Relaxed structures from a DFT study of HCl adsorbed on bare β-Mo2N(001)

They can include metastable forms and reference structures, such as a clean host or a free molecule. Learned potentials proposed many of the starting structures, and made any amorphous part.

A slab (ClHMo64N32), relaxed in r2SCAN+rVV10 with the first 48 atoms held:
98
Lattice="12.0144 0 0 0 12.0144 0 0 0 23" pbc="T T F"
Mo 3.004 0 5
Mo 9.011 0 5
Mo 0 3.004 5
Mo 6.007 3.004 5
Mo 3.004 6.007 5
Mo 9.011 6.007 5
Mo 0 9.011 5
Mo 6.007 9.011 5
N 4.505 1.502 5.111
N 10.513 1.502 5.111
N 1.502 4.505 5.111
N 7.509 4.505 5.111
N 4.505 7.509 5.111
N 10.513 7.509 5.111
N 1.502 10.513 5.111
N 7.509 10.513 5.111
Mo 0 0 5.221
Mo 6.007 0 5.221
Mo 3.004 3.004 5.221
Mo 9.011 3.004 5.221
Mo 0 6.007 5.221
Mo 6.007 6.007 5.221
Mo 3.004 9.011 5.221
Mo 9.011 9.011 5.221
Mo 1.502 1.502 6.975
Mo 7.509 1.502 6.975
Mo 4.505 4.505 6.975
Mo 10.513 4.505 6.975
Mo 1.502 7.509 6.975
Mo 7.509 7.509 6.975
Mo 4.505 10.513 6.975
Mo 10.513 10.513 6.975
N 3.004 0 7.085
N 9.011 0 7.085
N 0 3.004 7.085
N 6.007 3.004 7.085
N 3.004 6.007 7.085
N 9.011 6.007 7.085
N 0 9.011 7.085
N 6.007 9.011 7.085
Mo 4.505 1.502 7.196
Mo 10.513 1.502 7.196
Mo 1.502 4.505 7.196
Mo 7.509 4.505 7.196
Mo 4.505 7.509 7.196
Mo 10.513 7.509 7.196
Mo 1.502 10.513 7.196
Mo 7.509 10.513 7.196
N 4.505 10.513 9.047
N 1.502 1.502 9.081
N 7.505 1.498 9.078
N 4.506 4.506 9.079
N 10.513 4.505 9.086
N 1.506 7.514 9.078
N 7.509 7.51 9.084
N 10.512 10.513 9.078
Mo 0.001 0.001 9.186
Mo 3.003 3.002 9.186
Mo 9.005 2.997 9.19
Mo 0.006 6.013 9.19
Mo 6.012 6.008 9.187
Mo 3.015 9.022 9.168
Mo 9.01 9.006 9.187
Mo 5.997 12.003 9.168
Mo 9.013 0.001 9.306
Mo 0 3.003 9.31
Mo 6.007 3.005 9.306
Mo 3.002 6.005 9.306
Mo 9.012 6.006 9.309
Mo 6.003 9.015 9.314
Mo 12.013 9.01 9.306
Mo 3.008 12.01 9.315
Mo 4.512 1.51 10.971
Mo 10.519 1.5 10.97
Mo 1.503 4.499 10.97
Mo 7.509 4.511 10.97
Mo 4.5 7.5 10.968
Mo 10.507 7.509 10.97
Mo 1.494 10.506 10.971
Mo 7.518 10.518 10.968
Mo 1.513 1.491 11.07
Mo 7.538 1.53 11.066
Mo 4.506 4.504 11.067
Mo 10.512 4.507 11.072
Mo 1.475 7.48 11.066
Mo 7.494 7.525 11.075
Mo 4.502 10.517 11.095
Mo 10.514 10.512 11.067
N 6.023 0.017 11.308
N 2.987 8.996 11.31
N 0.001 0 11.368
N 3.004 3.003 11.368
N 9.023 3.014 11.38
N 6.007 6.003 11.368
N 12.005 5.995 11.38
N 9.015 9.011 11.367
H 5.565 9.459 13.726
Cl 4.652 10.376 13.783

A slab (ClHMo64N32), relaxed in r2SCAN+rVV10 with the first 48 atoms held:
98
Lattice="12.0144 0 0 0 12.0144 0 0 0 23" pbc="T T F"
Mo 3.004 0 5
Mo 9.011 0 5
Mo 0 3.004 5
Mo 6.007 3.004 5
Mo 3.004 6.007 5
Mo 9.011 6.007 5
Mo 0 9.011 5
Mo 6.007 9.011 5
N 4.505 1.502 5.111
N 10.513 1.502 5.111
N 1.502 4.505 5.111
N 7.509 4.505 5.111
N 4.505 7.509 5.111
N 10.513 7.509 5.111
N 1.502 10.513 5.111
N 7.509 10.513 5.111
Mo 0 0 5.221
Mo 6.007 0 5.221
Mo 3.004 3.004 5.221
Mo 9.011 3.004 5.221
Mo 0 6.007 5.221
Mo 6.007 6.007 5.221
Mo 3.004 9.011 5.221
Mo 9.011 9.011 5.221
Mo 1.502 1.502 6.975
Mo 7.509 1.502 6.975
Mo 4.505 4.505 6.975
Mo 10.513 4.505 6.975
Mo 1.502 7.509 6.975
Mo 7.509 7.509 6.975
Mo 4.505 10.513 6.975
Mo 10.513 10.513 6.975
N 3.004 0 7.085
N 9.011 0 7.085
N 0 3.004 7.085
N 6.007 3.004 7.085
N 3.004 6.007 7.085
N 9.011 6.007 7.085
N 0 9.011 7.085
N 6.007 9.011 7.085
Mo 4.505 1.502 7.196
Mo 10.513 1.502 7.196
Mo 1.502 4.505 7.196
Mo 7.509 4.505 7.196
Mo 4.505 7.509 7.196
Mo 10.513 7.509 7.196
Mo 1.502 10.513 7.196
Mo 7.509 10.513 7.196
N 1.51 1.51 9.087
N 7.5 1.508 9.079
N 4.537 4.537 9.094
N 10.511 4.506 9.078
N 1.508 7.499 9.079
N 7.515 7.516 9.075
N 4.506 10.511 9.078
N 10.513 10.513 9.071
Mo 6.004 0.002 9.188
Mo 3.023 3.024 9.188
Mo 9.007 2.998 9.179
Mo 0.003 6.002 9.188
Mo 6.026 6.026 9.232
Mo 2.998 9.007 9.18
Mo 9.014 9.014 9.151
Mo 12.001 12.001 9.178
Mo 3.005 0.002 9.302
Mo 9.008 0.005 9.303
Mo 0.002 3.005 9.303
Mo 5.975 3.01 9.333
Mo 3.008 5.973 9.333
Mo 9.017 6.014 9.3
Mo 0.005 9.008 9.303
Mo 6.014 9.018 9.3
Mo 4.508 1.46 10.966
Mo 10.507 1.508 10.958
Mo 1.459 4.508 10.968
Mo 7.557 4.525 10.965
Mo 10.512 7.514 10.963
Mo 4.526 7.557 10.963
Mo 1.508 10.507 10.958
Mo 7.515 10.513 10.963
Mo 1.452 1.452 11.067
Mo 7.505 1.482 11.066
Mo 10.483 4.506 11.064
Mo 1.481 7.507 11.065
Mo 7.503 7.503 11.069
Mo 4.505 10.485 11.065
Mo 10.517 10.517 11.061
Mo 4.343 4.349 11.164
N 2.895 2.894 11.336
N 9.011 9.01 11.325
N 8.997 2.991 11.364
N 11.997 6.003 11.376
N 2.991 8.997 11.364
N 6.003 11.996 11.376
N 11.989 11.988 11.373
N 6.024 6.02 11.567
H 5.803 5.809 12.555
Cl 4.372 4.441 13.581

A slab (ClHMo64N32), relaxed in r2SCAN+rVV10 with the first 48 atoms held:
98
Lattice="12.0144 0 0 0 12.0144 0 0 0 23" pbc="T T F"
Mo 3.004 0 5
Mo 9.011 0 5
Mo 0 3.004 5
Mo 6.007 3.004 5
Mo 3.004 6.007 5
Mo 9.011 6.007 5
Mo 0 9.011 5
Mo 6.007 9.011 5
N 4.505 1.502 5.111
N 10.513 1.502 5.111
N 1.502 4.505 5.111
N 7.509 4.505 5.111
N 4.505 7.509 5.111
N 10.513 7.509 5.111
N 1.502 10.513 5.111
N 7.509 10.513 5.111
Mo 0 0 5.221
Mo 6.007 0 5.221
Mo 3.004 3.004 5.221
Mo 9.011 3.004 5.221
Mo 0 6.007 5.221
Mo 6.007 6.007 5.221
Mo 3.004 9.011 5.221
Mo 9.011 9.011 5.221
Mo 1.502 1.502 6.975
Mo 7.509 1.502 6.975
Mo 4.505 4.505 6.975
Mo 10.513 4.505 6.975
Mo 1.502 7.509 6.975
Mo 7.509 7.509 6.975
Mo 4.505 10.513 6.975
Mo 10.513 10.513 6.975
N 3.004 0 7.085
N 9.011 0 7.085
N 0 3.004 7.085
N 6.007 3.004 7.085
N 3.004 6.007 7.085
N 9.011 6.007 7.085
N 0 9.011 7.085
N 6.007 9.011 7.085
Mo 4.505 1.502 7.196
Mo 10.513 1.502 7.196
Mo 1.502 4.505 7.196
Mo 7.509 4.505 7.196
Mo 4.505 7.509 7.196
Mo 10.513 7.509 7.196
Mo 1.502 10.513 7.196
Mo 7.509 10.513 7.196
Mo 0.049 0.029 9.085
Mo 2.84 0.155 9.142
N 7.5 1.498 9.076
Mo 2.978 2.965 9.098
N 4.481 4.476 9.072
N 10.533 4.489 9.061
N 1.507 7.509 9.065
N 7.502 7.523 9.087
N 10.543 10.549 9.068
N 4.42 10.589 9.114
Mo 8.993 3.03 9.157
Mo 6.001 5.991 9.185
Mo 11.998 6.024 9.157
Mo 3.01 9.018 9.172
Mo 9.029 9.026 9.188
Mo 11.996 8.995 9.247
Mo 5.99 12.001 9.204
Mo 9.002 0 9.285
Mo 0.059 2.947 9.267
Mo 6.024 3.017 9.291
Mo 3.007 6.001 9.288
Mo 9.001 6.005 9.291
Mo 5.993 9.02 9.292
Mo 10.514 1.517 10.915
Mo 1.492 4.494 10.924
Mo 1.502 1.504 11.005
Mo 4.493 1.504 11.015
Mo 7.519 4.502 10.96
Mo 10.498 4.489 11.037
Mo 4.509 7.522 10.978
Mo 10.514 7.495 10.971
Mo 7.487 10.512 10.978
Mo 7.489 1.51 11.062
Mo 4.556 4.522 11.056
Mo 1.46 7.547 11.052
Mo 7.494 7.497 11.065
Mo 4.635 10.427 11.115
Mo 10.502 10.431 11.054
Mo 1.491 10.529 11.109
N 11.938 0.054 11.177
N 2.982 3.056 11.228
N 3.045 11.989 11.161
N 8.999 3.009 11.347
N 11.995 5.982 11.33
N 3.043 8.942 11.305
H 0.035 9.038 11.323
N 6.059 0.013 11.391
N 6.029 6.004 11.376
N 8.971 8.98 11.365
Cl 1.428 10.604 13.52

A slab (ClHMo64N32), relaxed in r2SCAN+rVV10 with the first 48 atoms held:
98
Lattice="12.0144 0 0 0 12.0144 0 0 0 23" pbc="T T F"
Mo 3.004 0 5
Mo 9.011 0 5
Mo 0 3.004 5
Mo 6.007 3.004 5
Mo 3.004 6.007 5
Mo 9.011 6.007 5
Mo 0 9.011 5
Mo 6.007 9.011 5
N 4.505 1.502 5.111
N 10.513 1.502 5.111
N 1.502 4.505 5.111
N 7.509 4.505 5.111
N 4.505 7.509 5.111
N 10.513 7.509 5.111
N 1.502 10.513 5.111
N 7.509 10.513 5.111
Mo 0 0 5.221
Mo 6.007 0 5.221
Mo 3.004 3.004 5.221
Mo 9.011 3.004 5.221
Mo 0 6.007 5.221
Mo 6.007 6.007 5.221
Mo 3.004 9.011 5.221
Mo 9.011 9.011 5.221
Mo 1.502 1.502 6.975
Mo 7.509 1.502 6.975
Mo 4.505 4.505 6.975
Mo 10.513 4.505 6.975
Mo 1.502 7.509 6.975
Mo 7.509 7.509 6.975
Mo 4.505 10.513 6.975
Mo 10.513 10.513 6.975
N 3.004 0 7.085
N 9.011 0 7.085
N 0 3.004 7.085
N 6.007 3.004 7.085
N 3.004 6.007 7.085
N 9.011 6.007 7.085
N 0 9.011 7.085
N 6.007 9.011 7.085
Mo 4.505 1.502 7.196
Mo 10.513 1.502 7.196
Mo 1.502 4.505 7.196
Mo 7.509 4.505 7.196
Mo 4.505 7.509 7.196
Mo 10.513 7.509 7.196
Mo 1.502 10.513 7.196
Mo 7.509 10.513 7.196
N 1.503 1.504 9.078
N 7.509 1.495 9.059
N 4.498 4.515 9.077
N 10.508 4.495 9.086
N 1.503 7.513 9.089
N 7.508 7.506 9.079
N 4.513 10.506 9.067
N 10.515 10.509 9.072
Mo 6.009 12.007 9.114
Mo 0.005 0.008 9.186
Mo 2.994 3.019 9.183
Mo 8.985 2.99 9.2
Mo 5.998 6.013 9.183
Mo 12.012 6.003 9.188
Mo 3.015 9.018 9.192
Mo 8.991 9.015 9.194
Mo 6.017 2.996 9.265
Mo 12.01 2.998 9.312
Mo 3.004 6.015 9.309
Mo 9.019 6.009 9.31
Mo 5.999 8.995 9.31
Mo 12.008 9.013 9.307
Mo 3.003 12.011 9.301
Mo 9.014 11.999 9.296
Mo 4.494 1.51 10.978
Mo 10.53 1.505 10.961
Mo 1.504 4.511 10.973
Mo 7.507 4.505 11.006
Mo 4.505 7.507 10.976
Mo 10.512 7.507 10.974
Mo 1.502 10.518 10.969
Mo 7.554 10.595 11.006
Mo 1.524 1.473 11.066
Mo 7.563 1.484 11.096
Mo 4.559 4.447 11.067
Mo 10.537 4.544 11.073
Mo 1.492 7.502 11.075
Mo 7.538 7.501 11.068
Mo 4.438 10.471 11.058
Mo 10.517 10.497 11.06
N 5.938 12.01 11.195
N 9.054 3.031 11.346
N 2.972 3.015 11.359
H 6.03 3.014 11.389
N 0.007 6.019 11.389
N 6.006 6.03 11.355
N 2.973 8.986 11.391
N 9.021 9.004 11.359
N 12.011 12.005 11.363
Cl 8.22 0.01 13.096

A slab (ClHMo64N32), relaxed in r2SCAN+rVV10 with the first 48 atoms held:
98
Lattice="12.0144 0 0 0 12.0144 0 0 0 23" pbc="T T F"
Mo 3.004 0 5
Mo 9.011 0 5
Mo 0 3.004 5
Mo 6.007 3.004 5
Mo 3.004 6.007 5
Mo 9.011 6.007 5
Mo 0 9.011 5
Mo 6.007 9.011 5
N 4.505 1.502 5.111
N 10.513 1.502 5.111
N 1.502 4.505 5.111
N 7.509 4.505 5.111
N 4.505 7.509 5.111
N 10.513 7.509 5.111
N 1.502 10.513 5.111
N 7.509 10.513 5.111
Mo 0 0 5.221
Mo 6.007 0 5.221
Mo 3.004 3.004 5.221
Mo 9.011 3.004 5.221
Mo 0 6.007 5.221
Mo 6.007 6.007 5.221
Mo 3.004 9.011 5.221
Mo 9.011 9.011 5.221
Mo 1.502 1.502 6.975
Mo 7.509 1.502 6.975
Mo 4.505 4.505 6.975
Mo 10.513 4.505 6.975
Mo 1.502 7.509 6.975
Mo 7.509 7.509 6.975
Mo 4.505 10.513 6.975
Mo 10.513 10.513 6.975
N 3.004 0 7.085
N 9.011 0 7.085
N 0 3.004 7.085
N 6.007 3.004 7.085
N 3.004 6.007 7.085
N 9.011 6.007 7.085
N 0 9.011 7.085
N 6.007 9.011 7.085
Mo 4.505 1.502 7.196
Mo 10.513 1.502 7.196
Mo 1.502 4.505 7.196
Mo 7.509 4.505 7.196
Mo 4.505 7.509 7.196
Mo 10.513 7.509 7.196
Mo 1.502 10.513 7.196
Mo 7.509 10.513 7.196
N 1.504 1.5 9.065
N 7.506 1.498 9.07
Mo 3.004 2.995 9.097
N 4.497 4.503 9.066
N 10.51 4.505 9.081
N 1.502 7.515 9.079
N 7.508 7.501 9.089
N 4.51 10.508 9.079
N 10.521 10.52 9.089
Mo 0.018 0.007 9.195
Mo 5.991 0.002 9.19
Mo 9.008 3.006 9.187
Mo 5.981 5.988 9.209
Mo 12.005 6.022 9.186
Mo 3.001 9.018 9.182
Mo 9.017 9.014 9.186
Mo 9.003 0 9.309
Mo 0.003 3.01 9.298
Mo 6.015 3.001 9.295
Mo 3.017 6.005 9.31
Mo 9.008 6.002 9.309
Mo -0.001 9.011 9.312
Mo 6.011 9.002 9.311
Mo 2.993 11.999 9.265
Mo 10.515 1.514 10.97
Mo 4.532 1.577 11.021
Mo 1.482 4.502 10.955
Mo 7.539 4.51 10.961
Mo 4.51 7.521 10.983
Mo 10.511 7.512 10.971
Mo 1.511 10.512 10.995
Mo 7.507 10.505 10.975
Mo 1.466 1.427 11.06
Mo 7.528 1.496 11.058
Mo 4.625 4.481 11.102
Mo 10.556 4.494 11.067
Mo 1.502 7.477 11.067
Mo 7.522 7.531 11.074
Mo 4.485 10.533 11.069
Mo 10.487 10.495 11.075
N 2.943 3.042 11.175
N 6.038 12.009 11.341
H 3.01 0.026 11.351
N 9.019 3.011 11.363
N 6.042 6.043 11.376
N 11.999 6.022 11.382
N 2.997 8.987 11.357
N 9.01 9.004 11.386
N 11.967 11.985 11.378
Cl 5.22 3.002 13.097

A slab (ClHMo64N32), relaxed in r2SCAN+rVV10 with the first 48 atoms held:
98
Lattice="12.0144 0 0 0 12.0144 0 0 0 23" pbc="T T F"
Mo 3.004 0 5
Mo 9.011 0 5
Mo 0 3.004 5
Mo 6.007 3.004 5
Mo 3.004 6.007 5
Mo 9.011 6.007 5
Mo 0 9.011 5
Mo 6.007 9.011 5
N 4.505 1.502 5.111
N 10.513 1.502 5.111
N 1.502 4.505 5.111
N 7.509 4.505 5.111
N 4.505 7.509 5.111
N 10.513 7.509 5.111
N 1.502 10.513 5.111
N 7.509 10.513 5.111
Mo 0 0 5.221
Mo 6.007 0 5.221
Mo 3.004 3.004 5.221
Mo 9.011 3.004 5.221
Mo 0 6.007 5.221
Mo 6.007 6.007 5.221
Mo 3.004 9.011 5.221
Mo 9.011 9.011 5.221
Mo 1.502 1.502 6.975
Mo 7.509 1.502 6.975
Mo 4.505 4.505 6.975
Mo 10.513 4.505 6.975
Mo 1.502 7.509 6.975
Mo 7.509 7.509 6.975
Mo 4.505 10.513 6.975
Mo 10.513 10.513 6.975
N 3.004 0 7.085
N 9.011 0 7.085
N 0 3.004 7.085
N 6.007 3.004 7.085
N 3.004 6.007 7.085
N 9.011 6.007 7.085
N 0 9.011 7.085
N 6.007 9.011 7.085
Mo 4.505 1.502 7.196
Mo 10.513 1.502 7.196
Mo 1.502 4.505 7.196
Mo 7.509 4.505 7.196
Mo 4.505 7.509 7.196
Mo 10.513 7.509 7.196
Mo 1.502 10.513 7.196
Mo 7.509 10.513 7.196
N 7.511 1.504 9.049
N 1.503 1.502 9.079
N 4.507 4.505 9.08
N 10.508 4.501 9.08
N 1.501 7.508 9.086
N 7.509 7.51 9.078
N 4.511 10.518 9.081
N 10.512 10.514 9.08
Mo 6.019 0.011 9.182
Mo 3.005 3.005 9.186
Mo 9.004 2.997 9.173
Mo 6.005 6.007 9.184
Mo 12.007 6 9.191
Mo 3.008 9.015 9.189
Mo 9.012 9.012 9.186
Mo 0.001 12.012 9.184
Mo 3.004 0.001 9.307
Mo 9.002 0.004 9.316
Mo 0 3.003 9.306
Mo 6.011 2.995 9.316
Mo 3.003 6.007 9.309
Mo 9.011 6.008 9.306
Mo 0 9.01 9.309
Mo 6.008 9.012 9.307
Mo 4.492 1.494 10.97
Mo 10.528 1.509 10.966
Mo 1.508 4.504 10.971
Mo 7.516 4.521 10.966
Mo 4.506 7.503 10.969
Mo 10.512 7.515 10.971
Mo 1.496 10.513 10.969
Mo 7.501 10.5 10.97
Mo 1.498 1.503 11.068
Mo 7.5 1.493 11.092
Mo 4.511 4.501 11.068
Mo 10.54 4.532 11.071
Mo 1.504 7.511 11.073
Mo 7.51 7.505 11.068
Mo 4.479 10.487 11.069
Mo 10.507 10.518 11.068
N 9.02 3.013 11.326
N 5.989 11.996 11.339
N 3.004 3.003 11.368
N 0.013 6.02 11.377
N 6.006 6.007 11.368
N 2.994 9.001 11.379
N 9.01 9.011 11.368
N -0.001 12.013 11.368
H 8.537 2.513 13.658
Cl 7.623 1.606 13.803

A slab (ClHMo64N32), relaxed in r2SCAN+rVV10 with the first 48 atoms held:
98
Lattice="12.0144 0 0 0 12.0144 0 0 0 23" pbc="T T F"
Mo 3.004 0 5
Mo 9.011 0 5
Mo 0 3.004 5
Mo 6.007 3.004 5
Mo 3.004 6.007 5
Mo 9.011 6.007 5
Mo 0 9.011 5
Mo 6.007 9.011 5
N 4.505 1.502 5.111
N 10.513 1.502 5.111
N 1.502 4.505 5.111
N 7.509 4.505 5.111
N 4.505 7.509 5.111
N 10.513 7.509 5.111
N 1.502 10.513 5.111
N 7.509 10.513 5.111
Mo 0 0 5.221
Mo 6.007 0 5.221
Mo 3.004 3.004 5.221
Mo 9.011 3.004 5.221
Mo 0 6.007 5.221
Mo 6.007 6.007 5.221
Mo 3.004 9.011 5.221
Mo 9.011 9.011 5.221
Mo 1.502 1.502 6.975
Mo 7.509 1.502 6.975
Mo 4.505 4.505 6.975
Mo 10.513 4.505 6.975
Mo 1.502 7.509 6.975
Mo 7.509 7.509 6.975
Mo 4.505 10.513 6.975
Mo 10.513 10.513 6.975
N 3.004 0 7.085
N 9.011 0 7.085
N 0 3.004 7.085
N 6.007 3.004 7.085
N 3.004 6.007 7.085
N 9.011 6.007 7.085
N 0 9.011 7.085
N 6.007 9.011 7.085
Mo 4.505 1.502 7.196
Mo 10.513 1.502 7.196
Mo 1.502 4.505 7.196
Mo 7.509 4.505 7.196
Mo 4.505 7.509 7.196
Mo 10.513 7.509 7.196
Mo 1.502 10.513 7.196
Mo 7.509 10.513 7.196
Mo 6.01 0.013 9.096
N 1.499 1.506 9.072
N 7.503 1.511 9.064
N 4.507 4.509 9.08
N 10.509 4.5 9.09
N 1.507 7.52 9.09
N 7.516 7.5 9.076
N 4.509 10.523 9.063
N 10.511 10.51 9.078
Mo 3.022 3 9.194
Mo 8.997 2.994 9.194
Mo 0.001 6.008 9.188
Mo 6.016 6.002 9.183
Mo 3.032 9.027 9.207
Mo 9.021 8.995 9.183
Mo 12.01 12.006 9.187
Mo 3 0.014 9.296
Mo 9.011 0.003 9.3
Mo 0.007 3.003 9.307
Mo 6.014 3.019 9.309
Mo 2.993 6.005 9.311
Mo 9.011 6.001 9.309
Mo 0.004 9.016 9.312
Mo 5.997 9.018 9.264
Mo 4.463 1.413 11.003
Mo 10.514 1.497 10.969
Mo 1.502 4.507 10.974
Mo 7.509 4.508 10.976
Mo 4.51 7.506 11.006
Mo 10.511 7.504 10.972
Mo 1.481 10.511 10.961
Mo 7.518 10.508 10.974
Mo 1.497 1.519 11.06
Mo 7.579 1.547 11.057
Mo 4.477 4.508 11.068
Mo 10.524 4.515 11.076
Mo 1.477 7.471 11.075
Mo 7.455 7.567 11.066
Mo 4.435 10.51 11.097
Mo 10.487 10.542 11.065
N 6.07 -0.001 11.17
N 0.003 0.009 11.363
N 2.993 3.008 11.36
N 9.044 3.029 11.391
N 6.008 5.982 11.354
N 12.007 5.996 11.389
N 2.953 8.974 11.359
H 5.979 8.997 11.391
N 9.04 8.999 11.358
Cl 3.807 11.992 13.095

A slab (ClHMo64N32), relaxed in rev-vdW-DF2 with the first 48 atoms held:
98
Lattice="12.0456 0 0 0 12.0456 0 0 0 23.0598" pbc="T T F"
Mo 3.012 0 5.013
Mo 9.034 0 5.013
Mo 0 3.012 5.013
Mo 6.023 3.012 5.013
Mo 3.012 6.023 5.013
Mo 9.034 6.023 5.013
Mo 0 9.034 5.013
Mo 6.023 9.034 5.013
N 4.517 1.506 5.124
N 10.54 1.506 5.124
N 1.506 4.517 5.124
N 7.529 4.517 5.124
N 4.517 7.529 5.124
N 10.54 7.529 5.124
N 1.506 10.54 5.124
N 7.529 10.54 5.124
Mo 0 0 5.235
Mo 6.023 0 5.235
Mo 3.012 3.012 5.235
Mo 9.034 3.012 5.235
Mo 0 6.023 5.235
Mo 6.023 6.023 5.235
Mo 3.012 9.034 5.235
Mo 9.034 9.034 5.235
Mo 1.506 1.506 6.993
Mo 7.529 1.506 6.993
Mo 4.517 4.517 6.993
Mo 10.54 4.517 6.993
Mo 1.506 7.529 6.993
Mo 7.529 7.529 6.993
Mo 4.517 10.54 6.993
Mo 10.54 10.54 6.993
N 3.012 0 7.103
N 9.034 0 7.103
N 0 3.012 7.103
N 6.023 3.012 7.103
N 3.012 6.023 7.103
N 9.034 6.023 7.103
N 0 9.034 7.103
N 6.023 9.034 7.103
Mo 4.517 1.506 7.215
Mo 10.54 1.506 7.215
Mo 1.506 4.517 7.215
Mo 7.529 4.517 7.215
Mo 4.517 7.529 7.215
Mo 10.54 7.529 7.215
Mo 1.506 10.54 7.215
Mo 7.529 10.54 7.215
N 1.507 1.506 9.105
N 7.53 1.507 9.077
N 4.519 4.516 9.107
N 10.536 4.514 9.105
N 1.505 7.528 9.111
N 7.529 7.529 9.105
N 4.521 10.544 9.107
N 10.539 10.541 9.107
Mo 6.032 0.009 9.205
Mo 3.013 3.013 9.208
Mo 9.029 3.006 9.197
Mo 6.02 6.023 9.207
Mo 12.039 6.016 9.213
Mo 3.015 9.038 9.211
Mo 9.036 9.036 9.208
Mo 0.001 12.043 9.207
Mo 3.013 0.001 9.327
Mo 9.027 0.004 9.335
Mo 0 3.011 9.327
Mo 6.026 3.005 9.335
Mo 3.01 6.023 9.329
Mo 9.033 6.023 9.326
Mo 0 9.034 9.329
Mo 6.024 9.036 9.327
Mo 4.504 1.499 11.009
Mo 10.556 1.511 11.005
Mo 1.511 4.517 11.011
Mo 7.534 4.533 11.005
Mo 4.517 7.524 11.009
Mo 10.54 7.533 11.011
Mo 1.501 10.54 11.009
Mo 7.522 10.527 11.009
Mo 1.503 1.507 11.101
Mo 7.521 1.5 11.126
Mo 4.521 4.514 11.102
Mo 10.562 4.539 11.104
Mo 1.507 7.53 11.105
Mo 7.529 7.526 11.101
Mo 4.495 10.519 11.102
Mo 10.536 10.544 11.102
N 9.043 3.02 11.347
N 3.011 3.011 11.386
N 0.01 6.033 11.393
N 6.021 6.024 11.386
N 3.003 9.026 11.396
N 9.034 9.034 11.386
N 0.001 12.044 11.386
N 6.008 12.03 11.358
H 8.564 2.545 13.695
Cl 7.639 1.625 13.824

A slab (ClHMo64N32), relaxed in vdW-DF2 with the first 48 atoms held:
98
Lattice="12.3616 0 0 0 12.3616 0 0 0 23.6647" pbc="T T F"
Mo 3.091 0 5.145
Mo 9.271 0 5.145
Mo 0 3.091 5.145
Mo 6.181 3.091 5.145
Mo 3.091 6.181 5.145
Mo 9.271 6.181 5.145
Mo 0 9.271 5.145
Mo 6.181 9.271 5.145
N 4.635 1.545 5.259
N 10.817 1.545 5.259
N 1.545 4.635 5.259
N 7.726 4.635 5.259
N 4.635 7.726 5.259
N 10.817 7.726 5.259
N 1.545 10.817 5.259
N 7.726 10.817 5.259
Mo 0 0 5.372
Mo 6.181 0 5.372
Mo 3.091 3.091 5.372
Mo 9.271 3.091 5.372
Mo 0 6.181 5.372
Mo 6.181 6.181 5.372
Mo 3.091 9.271 5.372
Mo 9.271 9.271 5.372
Mo 1.545 1.545 7.177
Mo 7.726 1.545 7.177
Mo 4.635 4.635 7.177
Mo 10.817 4.635 7.177
Mo 1.545 7.726 7.177
Mo 7.726 7.726 7.177
Mo 4.635 10.817 7.177
Mo 10.817 10.817 7.177
N 3.091 0 7.29
N 9.271 0 7.29
N 0 3.091 7.29
N 6.181 3.091 7.29
N 3.091 6.181 7.29
N 9.271 6.181 7.29
N 0 9.271 7.29
N 6.181 9.271 7.29
Mo 4.635 1.545 7.404
Mo 10.817 1.545 7.404
Mo 1.545 4.635 7.404
Mo 7.726 4.635 7.404
Mo 4.635 7.726 7.404
Mo 10.817 7.726 7.404
Mo 1.545 10.817 7.404
Mo 7.726 10.817 7.404
N 7.728 1.548 9.331
N 1.546 1.545 9.358
N 4.637 4.634 9.361
N 10.811 4.63 9.359
N 1.544 7.725 9.367
N 7.726 7.727 9.357
N 4.642 10.823 9.362
N 10.815 10.818 9.361
Mo 6.192 0.011 9.457
Mo 3.093 3.091 9.46
Mo 9.265 3.084 9.451
Mo 6.178 6.18 9.459
Mo 12.354 6.173 9.466
Mo 3.095 9.275 9.464
Mo 9.272 9.274 9.46
Mo -0.001 12.359 9.458
Mo 3.089 -0.001 9.617
Mo 9.264 0.002 9.626
Mo 0.001 3.091 9.617
Mo 6.183 3.083 9.626
Mo 3.089 6.181 9.62
Mo 9.272 6.182 9.617
Mo 0 9.27 9.62
Mo 6.18 9.27 9.617
Mo 4.621 1.536 11.318
Mo 10.831 1.555 11.315
Mo 1.552 4.634 11.32
Mo 7.736 4.65 11.315
Mo 4.637 7.719 11.318
Mo 10.815 7.733 11.32
Mo 1.538 10.818 11.318
Mo 7.717 10.802 11.318
Mo 1.541 1.546 11.409
Mo 7.717 1.537 11.429
Mo 4.641 4.63 11.411
Mo 10.845 4.665 11.413
Mo 1.547 7.728 11.416
Mo 7.726 7.722 11.409
Mo 4.606 10.787 11.412
Mo 10.811 10.822 11.411
N -0.001 -0.001 11.693
N 3.09 3.089 11.693
N 9.282 3.101 11.655
N 0.013 6.194 11.705
N 6.18 6.18 11.693
N 3.078 9.259 11.708
N 9.27 9.271 11.693
N 6.161 12.342 11.663
Cl 7.79 1.617 14.3
H 8.704 2.54 14.292
